Relaxed surfaces of Ir2Sb3 (P63/mmc)

Miller indices refer to the conventional cell with roughly a = 4.2 Å, c = 13.7 Å. A slab's termination, or an adsorbate's site, needn't be the most stable one. Unless it was free, the lattice is the bulk crystal's, which may come from another functional.

A (0001) slab (4 Ir and 6 Sb atoms), relaxed in PBEsol:
10
Lattice="4.3436 0 0 -2.1718 3.7617 0 0 0 25.2737" pbc="T T F"
Sb 2.172 1.254 7.095
Ir 0 2.508 8.151
Sb 0 0 9.38
Ir 0 2.508 10.853
Sb 2.172 1.254 11.709
Sb 0 2.508 13.565
Ir 2.172 1.254 14.421
Sb 0 0 15.893
Ir 2.172 1.254 17.122
Sb 0 2.508 18.179
